Relaxed structures: C2/m NbAs2(001) on C2/m CuAl(10-1)

10 cells of NbAs2(001) on 4 of CuAl(10-1), with [150] along [101]; the film is strained by +2.3% and −2.3% in the plane and +0.2% along its normal. The learned potential PET-MAD placed the film on the substrate, for up to three pairs of terminations. DFT then relaxed up to 6 Å on each side of the interface, with the rest of the substrate held and the rest of the film rigid, and the same atoms of each slab alone.

The interface (80 Al, 80 As, 80 Cu and 40 Nb atoms), relaxed in r2SCAN+rVV10:
280
Lattice="0 9.7954 0 -16.2487 0 0 0 0 40.32" pbc="T T F"
Al -12.188 8.262 7.175
Al -8.126 8.262 7.175
Al -4.064 8.262 7.175
Al -0.002 8.262 7.175
Cu -12.188 1.041 7.429
Cu -8.126 1.041 7.429
Cu -4.063 1.041 7.429
Cu -0.001 1.041 7.429
Al -12.187 3.603 7.935
Al -8.124 3.603 7.935
Al -4.062 3.603 7.935
Al 0 3.603 7.935
Al -14.218 9.745 8.193
Al -10.156 9.745 8.193
Al -6.094 9.745 8.193
Al -2.032 9.745 8.193
Cu -14.218 2.34 8.303
Cu -10.156 2.34 8.303
Cu -6.093 2.34 8.303
Cu -2.031 2.34 8.303
Cu -14.218 4.844 8.514
Cu -10.156 4.844 8.514
Cu -6.094 4.844 8.514
Cu -2.031 4.844 8.514
Cu -14.219 7.388 8.507
Cu -10.156 7.388 8.507
Cu -6.094 7.388 8.507
Cu -2.032 7.388 8.507
Al -12.186 6.134 9.114
Al -8.124 6.134 9.114
Al -4.062 6.134 9.114
Al 0 6.134 9.114
Cu -12.188 8.735 9.586
Cu -8.125 8.735 9.586
Cu -4.063 8.735 9.586
Cu -0.001 8.735 9.586
Al -12.187 1.433 9.816
Al -8.124 1.433 9.816
Al -4.062 1.433 9.816
Al 0 1.433 9.816
Al -14.218 3.332 10.514
Al -10.156 3.332 10.514
Al -6.093 3.332 10.514
Al -2.031 3.332 10.514
Cu -14.218 5.993 10.723
Cu -10.156 5.993 10.723
Cu -6.094 5.993 10.723
Cu -2.032 5.993 10.723
Al -14.218 8.627 11.015
Al -10.156 8.627 11.015
Al -6.094 8.627 11.015
Al -2.032 8.627 11.015
Cu -12.188 7.27 11.688
Cu -8.126 7.27 11.688
Cu -4.063 7.27 11.688
Cu -0.001 7.27 11.688
Al -12.186 4.902 11.757
Al -8.123 4.902 11.757
Al -4.061 4.902 11.757
Al 0.001 4.902 11.757
Cu -12.189 9.794 11.864
Cu -8.127 9.794 11.864
Cu -4.064 9.794 11.864
Cu -0.002 9.794 11.864
Cu -12.187 2.54 12.002
Cu -8.125 2.54 12.002
Cu -4.063 2.54 12.002
Cu -0.001 2.54 12.002
Al -14.218 1.212 12.612
Al -10.155 1.212 12.612
Al -6.093 1.212 12.612
Al -2.031 1.212 12.612
Cu -14.218 3.843 12.922
Cu -10.155 3.843 12.922
Cu -6.093 3.843 12.922
Cu -2.031 3.843 12.922
Al -14.218 6.436 13.134
Al -10.155 6.436 13.134
Al -6.093 6.436 13.134
Al -2.031 6.436 13.134
Al -12.187 8.278 13.895
Al -8.124 8.278 13.895
Al -4.062 8.278 13.895
Al 0 8.278 13.895
Cu -12.187 1.076 14.107
Cu -8.124 1.076 14.107
Cu -4.062 1.076 14.107
Cu 0 1.076 14.107
Al -12.187 3.706 14.417
Al -8.124 3.706 14.417
Al -4.062 3.706 14.417
Al 0 3.706 14.417
Cu -2.039 2.381 15.043
Cu -14.225 2.381 15.052
Cu -10.14 2.392 15.086
Cu -6.085 2.422 15.136
Al -10.143 0.043 15.244
Al -6.088 0.033 15.156
Cu -14.241 4.908 15.172
Cu -10.133 4.905 15.16
Cu -6.103 4.912 15.232
Cu -2.035 4.943 15.194
Al -14.259 0.023 15.277
Al -2.034 0.012 15.292
Cu -6.082 7.448 15.316
Cu -10.165 7.465 15.322
Cu -14.225 7.442 15.374
Cu -2.02 7.425 15.397
Al -12.189 6.07 15.873
Al -8.123 6.092 16.044
Al -4.054 6.095 16.087
Al -0.014 6.079 16.101
Cu -8.16 8.742 16.319
Cu -4.022 8.732 16.337
Cu -12.208 8.892 16.28
Cu -0.008 8.728 16.392
Al -12.186 1.59 16.519
Al -8.01 1.528 16.581
Al -0.02 1.504 16.588
Al -4.133 1.602 16.563
Al -2.017 3.506 17.194
Al -14.252 3.384 17.272
Al -10.018 3.417 17.279
Cu -14.201 5.887 17.445
Cu -10.164 5.969 17.352
Cu -6.087 6.077 17.425
Al -6.209 3.563 17.501
Cu -2.086 5.992 17.643
Al -6.079 8.689 17.595
Al -10.184 8.654 17.833
Al -2.043 8.635 17.919
Al -14.272 8.664 17.942
Cu -12.258 7.282 18.062
Cu -8.194 7.227 18.456
Cu -4.046 0.144 18.592
Al -12.05 4.824 18.631
Cu -16.182 7.314 18.587
Cu -12.246 2.464 18.697
Cu 0.001 2.589 18.696
Cu -4.136 2.723 18.724
Cu -4.196 7.504 18.725
Cu -8.08 9.757 18.657
Cu -8.121 2.485 18.799
Al -16.184 4.968 18.769
Cu -0.064 0.018 18.878
Cu -12.257 9.735 18.858
Al -4.256 5.105 18.978
Al -2.082 1.477 19.159
Al -6.011 1.365 19.331
Al -8.44 4.929 19.304
Al -14.298 1.281 19.443
Cu -2.114 4.082 19.488
Al -10.113 0.952 19.561
Al -10.539 6.684 19.606
Cu -10.238 3.311 19.691
Cu -14.24 3.798 19.761
Cu -6.359 6.086 19.752
Al -13.805 6.464 19.781
Al -1.922 6.919 20.01
Al -6.562 8.435 20.123
Nb -5.944 3.691 21.074
Nb -14.06 8.735 21.193
Nb -2.624 9.504 21.166
Nb -12.341 1.853 21.331
Nb -7.589 0.872 21.409
Nb -0.913 2.768 21.372
Nb -15.732 5.782 21.428
Nb -4.306 6.702 21.424
Nb -9.039 7.801 21.368
Nb -10.814 4.843 21.533
As -3.559 2.282 21.754
As -8.49 3.358 21.826
As -0.335 8.244 21.847
As -14.947 1.382 21.926
As -13.358 4.32 21.942
As -2.006 5.219 21.874
As -11.736 7.365 21.883
As -5.152 9.217 21.949
As -10.114 0.427 22.005
As -6.906 6.28 22.015
As -12.72 0.063 23.314
As -1.359 0.986 23.299
As -6.192 2.075 23.304
As -4.624 4.866 23.287
As -14.345 6.987 23.346
As -11.114 3.023 23.437
As -15.974 3.989 23.43
As -9.459 6.01 23.44
As -2.951 7.913 23.384
As -7.818 8.924 23.461
Nb -3.88 0.605 23.944
Nb -2.301 3.478 23.923
Nb -8.783 1.624 23.985
Nb -13.674 2.552 23.979
Nb -7.161 4.499 23.966
Nb -12.064 5.569 23.989
Nb -0.665 6.494 23.986
Nb -5.526 7.449 23.988
Nb -10.399 8.447 23.986
Nb -15.271 9.418 23.961
As -2.239 5.409 25.839
As -5.453 9.375 25.85
As -10.341 0.549 25.869
As -15.225 1.5 25.863
As -3.839 2.479 25.856
As -8.71 3.497 25.87
As -13.602 4.464 25.863
As -7.094 6.395 25.864
As -11.965 7.424 25.884
As -0.587 8.384 25.859
As -7.545 0.863 26.236
As -12.42 1.842 26.236
As -1.046 2.822 26.236
As -5.92 3.801 26.236
As -10.795 4.781 26.236
As -15.669 5.761 26.236
As -4.295 6.74 26.236
As -9.17 7.72 26.236
As -14.044 8.699 26.236
As -2.67 9.679 26.236
Nb -13.975 0.787 28.116
Nb -2.601 1.767 28.116
Nb -7.476 2.746 28.116
Nb -12.35 3.726 28.116
Nb -0.976 4.705 28.116
Nb -5.851 5.685 28.116
Nb -10.726 6.665 28.116
Nb -15.6 7.644 28.116
Nb -4.226 8.623 28.116
Nb -9.101 9.603 28.116
As -0.314 0.346 28.675
As -5.189 1.326 28.675
As -10.063 2.305 28.675
As -14.938 3.285 28.675
As -3.564 4.264 28.675
As -8.438 5.244 28.675
As -13.313 6.223 28.675
As -1.939 7.203 28.675
As -6.814 8.182 28.675
As -11.688 9.162 28.675
As -3 0.06 30.245
As -7.874 1.04 30.245
As -12.749 2.019 30.245
As -1.375 2.999 30.245
As -6.25 3.978 30.245
As -11.124 4.958 30.245
As -15.999 5.937 30.245
As -4.625 6.917 30.245
As -9.499 7.896 30.245
As -14.374 8.876 30.245
Nb -10.454 0.591 30.75
Nb -15.328 1.571 30.75
Nb -3.954 2.55 30.75
Nb -8.829 3.53 30.75
Nb -13.703 4.509 30.75
Nb -2.329 5.489 30.75
Nb -7.204 6.468 30.75
Nb -12.079 7.448 30.75
Nb -0.704 8.428 30.75
Nb -5.579 9.407 30.75
As -0.581 0.491 32.789
As -5.456 1.471 32.789
As -10.33 2.45 32.789
As -15.205 3.43 32.789
As -3.831 4.409 32.789
As -8.706 5.389 32.789
As -13.58 6.368 32.789
As -2.206 7.348 32.789
As -7.081 8.327 32.789
As -11.955 9.307 32.789
As -9.645 0.142 33.226
As -14.52 1.121 33.226
As -3.146 2.101 33.226
As -8.02 3.08 33.226
As -12.895 4.06 33.226
As -1.521 5.039 33.226
As -6.395 6.019 33.226
As -11.27 6.998 33.226
As -16.145 7.978 33.226
As -4.771 8.958 33.226

The strained slab of C2/m NbAs2(001) alone (80 As and 40 Nb atoms), relaxed in r2SCAN+rVV10:
120
Lattice="0 9.7954 0 -16.2487 0 0 0 0 25.6" pbc="T T F"
As -8.834 0.667 6.987
As -13.71 1.645 6.987
As -2.336 2.623 6.987
As -7.21 3.604 6.987
As -12.084 4.584 6.987
As -0.71 5.563 6.987
As -5.585 6.543 6.987
As -10.459 7.523 6.987
As -15.334 8.502 6.987
As -3.96 9.481 6.987
Nb -1.264 0.093 7.338
Nb -6.138 1.073 7.338
Nb -11.013 2.053 7.338
Nb -15.888 3.032 7.338
Nb -4.513 4.011 7.338
Nb -9.388 4.991 7.338
Nb -14.263 5.971 7.338
Nb -2.889 6.95 7.338
Nb -7.763 7.93 7.338
Nb -12.638 8.909 7.338
As -12.191 0.793 9.192
As -0.817 1.772 9.192
As -5.692 2.752 9.192
As -10.566 3.731 9.192
As -15.441 4.711 9.192
As -4.067 5.69 9.192
As -8.942 6.67 9.192
As -13.816 7.649 9.192
As -2.442 8.629 9.192
As -7.317 9.608 9.192
Nb -14.845 0.39 9.325
Nb -3.471 1.37 9.325
Nb -8.346 2.349 9.326
Nb -13.22 3.329 9.325
Nb -1.846 4.308 9.325
Nb -6.721 5.288 9.325
Nb -11.596 6.267 9.325
Nb -0.222 7.247 9.325
Nb -5.096 8.226 9.326
Nb -9.971 9.206 9.325
As -4.945 0.277 11.263
As -9.82 1.256 11.263
As -14.694 2.236 11.263
As -3.32 3.215 11.263
As -8.195 4.195 11.263
As -13.069 5.175 11.263
As -1.695 6.154 11.263
As -6.57 7.133 11.263
As -11.444 8.113 11.263
As -0.07 9.092 11.263
As -2.176 0.609 11.66
As -7.051 1.588 11.66
As -11.925 2.568 11.66
As -0.551 3.547 11.66
As -5.426 4.527 11.66
As -10.3 5.506 11.66
As -15.175 6.486 11.66
As -3.801 7.465 11.66
As -8.676 8.445 11.66
As -13.55 9.425 11.66
Nb -8.606 0.533 13.54
Nb -13.481 1.513 13.54
Nb -2.107 2.492 13.54
Nb -6.982 3.472 13.54
Nb -11.856 4.451 13.54
Nb -0.482 5.431 13.54
Nb -5.357 6.41 13.54
Nb -10.231 7.39 13.54
Nb -15.106 8.369 13.54
Nb -3.732 9.349 13.54
As -11.194 0.092 14.099
As -16.069 1.071 14.099
As -4.694 2.051 14.099
As -9.569 3.031 14.099
As -14.444 4.01 14.099
As -3.07 4.99 14.099
As -7.944 5.969 14.099
As -12.819 6.949 14.099
As -1.445 7.928 14.099
As -6.319 8.908 14.099
As -2.506 0.785 15.669
As -7.38 1.765 15.669
As -12.255 2.744 15.669
As -0.881 3.724 15.669
As -5.755 4.704 15.669
As -10.63 5.683 15.669
As -15.504 6.663 15.669
As -4.13 7.642 15.669
As -9.005 8.622 15.669
As -13.88 9.601 15.669
Nb -5.085 0.337 16.173
Nb -9.959 1.317 16.173
Nb -14.834 2.296 16.173
Nb -3.46 3.276 16.173
Nb -8.335 4.255 16.173
Nb -13.209 5.235 16.173
Nb -1.835 6.214 16.173
Nb -6.71 7.194 16.173
Nb -11.584 8.173 16.173
Nb -0.21 9.153 16.173
As -11.461 0.237 18.213
As -0.087 1.216 18.213
As -4.962 2.196 18.213
As -9.836 3.175 18.213
As -14.711 4.155 18.213
As -3.337 5.135 18.213
As -8.211 6.114 18.213
As -13.086 7.094 18.213
As -1.712 8.073 18.213
As -6.586 9.053 18.213
As -9.151 0.867 18.649
As -14.025 1.847 18.649
As -2.651 2.826 18.649
As -7.526 3.806 18.649
As -12.401 4.785 18.649
As -1.026 5.765 18.649
As -5.901 6.744 18.649
As -10.776 7.724 18.649
As -15.65 8.703 18.649
As -4.276 9.683 18.649

The interface (80 Al, 80 As, 80 Cu and 40 Nb atoms), relaxed in r2SCAN+rVV10:
280
Lattice="0 9.7954 0 -16.2487 0 0 0 0 40.32" pbc="T T F"
Cu -14.218 6.043 7.12
Cu -10.156 6.043 7.12
Cu -6.094 6.043 7.12
Cu -2.032 6.043 7.12
Al -14.219 8.544 7.631
Al -10.156 8.544 7.631
Al -6.094 8.544 7.631
Al -2.032 8.544 7.631
Al -12.187 4.831 7.813
Al -8.125 4.831 7.813
Al -4.063 4.831 7.813
Al -0.001 4.831 7.813
Cu -12.187 7.257 7.925
Cu -8.124 7.257 7.925
Cu -4.062 7.257 7.925
Cu 0 7.257 7.925
Cu -12.187 9.779 8.173
Cu -8.125 9.779 8.173
Cu -4.063 9.779 8.173
Cu -0.001 9.779 8.173
Cu -12.186 2.511 8.408
Cu -8.124 2.511 8.408
Cu -4.062 2.511 8.408
Cu 0 2.511 8.408
Al -14.217 1.268 8.774
Al -10.155 1.268 8.774
Al -6.093 1.268 8.774
Al -2.03 1.268 8.774
Cu -14.219 3.859 8.995
Cu -10.156 3.859 8.995
Cu -6.094 3.859 8.995
Cu -2.032 3.859 8.995
Al -14.218 6.321 9.474
Al -10.156 6.321 9.474
Al -6.094 6.321 9.474
Al -2.032 6.321 9.474
Al -12.188 8.22 10.136
Al -8.126 8.22 10.136
Al -4.064 8.22 10.136
Al -0.002 8.22 10.136
Cu -12.187 1.043 10.42
Cu -8.125 1.043 10.42
Cu -4.063 1.043 10.42
Cu -0.001 1.043 10.42
Al -12.186 3.772 10.59
Al -8.124 3.772 10.59
Al -4.062 3.772 10.59
Al 0 3.772 10.59
Cu -14.219 2.398 11.266
Cu -10.156 2.398 11.266
Cu -6.094 2.398 11.266
Cu -2.032 2.398 11.266
Al -14.217 0.008 11.39
Al -10.155 0.008 11.39
Al -6.092 0.008 11.39
Al -2.03 0.008 11.39
Cu -14.219 4.889 11.475
Cu -10.157 4.889 11.475
Cu -6.095 4.889 11.475
Cu -2.033 4.889 11.475
Cu -14.218 7.441 11.643
Cu -10.156 7.441 11.643
Cu -6.093 7.441 11.643
Cu -2.031 7.441 11.643
Al -12.187 6.117 12.232
Al -8.124 6.117 12.232
Al -4.062 6.117 12.232
Al 0 6.117 12.232
Cu -12.187 8.748 12.542
Cu -8.124 8.748 12.542
Cu -4.062 8.748 12.542
Cu 0 8.748 12.542
Al -12.187 1.545 12.754
Al -8.124 1.545 12.754
Al -4.062 1.545 12.754
Al 0 1.545 12.754
Al -14.218 3.388 13.515
Al -10.155 3.388 13.515
Al -6.093 3.388 13.515
Al -2.031 3.388 13.515
Cu -14.218 5.981 13.726
Cu -10.155 5.981 13.726
Cu -6.093 5.981 13.726
Cu -2.031 5.981 13.726
Al -14.218 8.611 14.037
Al -10.155 8.611 14.037
Al -6.093 8.611 14.037
Al -2.031 8.611 14.037
Cu -8.12 7.268 14.623
Cu -8.099 0.032 14.75
Cu -12.19 7.306 14.727
Cu -4.06 7.307 14.705
Cu -12.21 0.01 14.798
Cu -4.065 0.053 14.846
Al -8.105 4.919 14.847
Cu -0.004 7.312 14.772
Cu -0.025 0.021 14.852
Cu -8.091 2.538 14.915
Al -12.211 4.943 14.875
Al -4.031 4.918 14.882
Al -0.032 4.922 14.86
Cu -4.064 2.54 14.999
Cu -0.027 2.542 14.973
Cu -12.208 2.559 14.955
Al -10.16 1.205 15.487
Al -14.256 1.202 15.623
Al -6.075 1.227 15.74
Al -2.059 1.187 15.787
Cu -14.249 3.883 15.928
Cu -10.176 3.936 15.907
Cu -2.046 3.791 15.956
Cu -6.031 3.894 15.974
Al -14.287 6.518 16.204
Al -10.159 6.488 16.194
Al -6.04 6.47 16.167
Al -2.036 6.535 16.166
Al -8.09 8.272 16.76
Al -4.039 8.447 16.912
Cu -12.251 1.042 17.018
Cu -8.128 0.974 17.032
Al -12.276 8.24 16.991
Al -0.059 8.381 17.045
Cu -0.024 1.12 17.158
Al -8.101 3.531 17.196
Cu -4.086 1.174 17.35
Al -12.181 3.737 17.459
Al -0.03 3.676 17.487
Al -4.099 3.74 17.63
Cu -10.197 2.262 17.771
Cu -14.24 2.388 18.002
Cu -2.039 4.997 18.04
Cu -14.181 4.995 18.147
Al -10.267 9.676 18.106
Cu -9.899 4.963 18.228
Cu -6.297 5.067 18.273
Cu -6.118 7.626 18.262
Cu -2.084 7.475 18.448
Al -14.231 9.778 18.399
Al -1.967 0.124 18.505
Cu -6.183 2.619 18.533
Cu -10.12 7.348 18.506
Al -6.11 0.247 18.596
Cu -14.2 7.397 18.589
Cu -1.994 2.579 18.72
Al -4.242 6.267 18.861
Al -0.103 6.039 19.039
Cu -8.118 8.893 19.012
Al -12.166 5.995 19.276
Cu -4.054 8.874 19.317
Al -12.274 1.427 19.428
Al -8.564 1.407 19.427
Cu -12.086 8.547 19.454
Al -7.95 6.531 19.618
Cu -16.225 8.618 19.597
Al -16.05 1.488 19.709
Al -10.514 3.333 19.831
Al -7.873 3.936 19.79
Al -4.25 1.938 19.872
Al -14.126 3.732 20.169
Al -2.765 4.783 20.255
Nb -2.101 0.663 21.267
Nb -5.394 4.492 21.266
Nb -10.175 5.554 21.307
Nb -14.994 6.423 21.308
Nb -13.583 9.508 21.35
Nb -6.869 1.648 21.385
Nb -0.508 3.551 21.428
Nb -3.69 7.37 21.403
Nb -8.711 8.524 21.419
As -4.645 0.093 21.738
Nb -11.957 2.59 21.755
As -9.573 1.203 21.943
As -12.73 5.102 21.913
As -1.328 6.039 21.89
As -6.297 6.984 21.864
As -11.227 8.046 21.871
As -14.498 2.098 22.049
As -3.064 3.042 21.994
As -16.089 8.934 21.963
As -7.977 4.123 22.165
As -0.839 1.768 23.419
As -5.675 2.8 23.44
As -15.426 4.751 23.438
As -4.073 5.674 23.395
As -8.932 6.727 23.408
As -13.826 7.674 23.374
As -2.43 8.665 23.365
As -7.3 9.652 23.387
As -12.244 0.743 23.541
As -10.539 3.847 23.539
Nb -3.392 1.304 24.02
Nb -8.258 2.321 24.039
Nb -1.739 4.274 24.028
Nb -6.597 5.288 24.02
Nb -11.494 6.293 24.021
Nb -0.138 7.215 24.019
Nb -5.013 8.198 23.976
Nb -9.898 9.186 24.035
Nb -14.793 0.332 24.05
Nb -13.177 3.348 24.128
As -4.946 0.281 25.906
As -9.824 1.278 25.922
As -14.732 2.241 25.94
As -3.319 3.217 25.907
As -8.174 4.235 25.925
As -13.061 5.254 25.933
As -1.701 6.18 25.91
As -6.556 7.179 25.907
As -11.444 8.14 25.93
As -0.085 9.089 25.928
As -2.152 0.628 26.298
As -7.027 1.607 26.298
As -11.902 2.587 26.298
As -0.528 3.567 26.298
As -5.402 4.546 26.298
As -10.277 5.526 26.298
As -15.151 6.505 26.298
As -3.777 7.485 26.298
As -8.652 8.464 26.298
As -13.527 9.444 26.298
Nb -8.583 0.552 28.178
Nb -13.457 1.532 28.178
Nb -2.083 2.511 28.178
Nb -6.958 3.491 28.178
Nb -11.832 4.471 28.178
Nb -0.458 5.45 28.178
Nb -5.333 6.43 28.178
Nb -10.208 7.409 28.178
Nb -15.082 8.389 28.178
Nb -3.708 9.368 28.178
As -11.17 0.111 28.737
As -16.045 1.091 28.737
As -4.671 2.07 28.737
As -9.545 3.05 28.737
As -14.42 4.029 28.737
As -3.046 5.009 28.737
As -7.921 5.989 28.737
As -12.795 6.968 28.737
As -1.421 7.947 28.737
As -6.296 8.927 28.737
As -2.482 0.805 30.307
As -7.356 1.784 30.307
As -12.231 2.764 30.307
As -0.857 3.743 30.307
As -5.732 4.723 30.307
As -10.606 5.702 30.307
As -15.481 6.682 30.307
As -4.107 7.661 30.307
As -8.981 8.641 30.307
As -13.856 9.62 30.307
Nb -5.061 0.356 30.811
Nb -9.936 1.336 30.811
Nb -14.81 2.315 30.811
Nb -3.436 3.295 30.811
Nb -8.311 4.274 30.811
Nb -13.185 5.254 30.811
Nb -1.811 6.234 30.811
Nb -6.686 7.213 30.811
Nb -11.561 8.193 30.811
Nb -0.187 9.172 30.811
As -11.437 0.256 32.851
As -0.063 1.236 32.851
As -4.938 2.215 32.851
As -9.813 3.195 32.851
As -14.687 4.174 32.851
As -3.313 5.154 32.851
As -8.188 6.133 32.851
As -13.062 7.113 32.851
As -1.688 8.092 32.851
As -6.563 9.072 32.851
As -9.127 0.886 33.288
As -14.002 1.866 33.288
As -2.628 2.845 33.288
As -7.502 3.825 33.288
As -12.377 4.804 33.288
As -1.003 5.784 33.288
As -5.877 6.764 33.288
As -10.752 7.743 33.288
As -15.627 8.723 33.288
As -4.253 9.702 33.288
